Relaxed structures from a DFT study of gaseous B2H6; name: diborane

They can include metastable forms and fragments. An ion may have rearranged or come apart. Learned potentials proposed many of the starting structures.

The neutral form of (BH3)2 (2 B and 6 H atoms, singlet), relaxed in ωB97X-D3(BJ):
8
pbc="F F F"
B -0.296 -0.406 -0.72
H -0.191 -1.59 -0.801
H -0.881 -0.107 0.422
H -0.79 0.243 -1.588
B 0.296 0.406 0.72
H 0.191 1.59 0.802
H 0.881 0.107 -0.422
H 0.79 -0.243 1.588

The cation of (BH3)2 (2 B and 6 H atoms, charge +1, doublet), relaxed in ωB97X-D3(BJ):
8
pbc="F F F"
B -0.081 -0.308 -0.572
H 0.048 -1.538 -0.771
H -1.038 0.294 0.07
H -0.353 -0.28 -1.798
B 0.103 0.49 0.788
H 0.114 1.456 1.459
H 0.861 0.557 -0.341
H 0.346 -0.672 1.165

The anion of (BH3)2 (2 B and 6 H atoms, charge -1, doublet), relaxed in ωB97X-D3(BJ):
8
pbc="F F F"
B -0.669 -0.655 -0.46
H -0.032 -1.691 -0.447
H -1.614 -0.592 0.301
H -0.813 -0.125 -1.545
B 0.669 0.655 0.46
H 0.032 1.691 0.446
H 1.615 0.592 -0.301
H 0.813 0.125 1.545
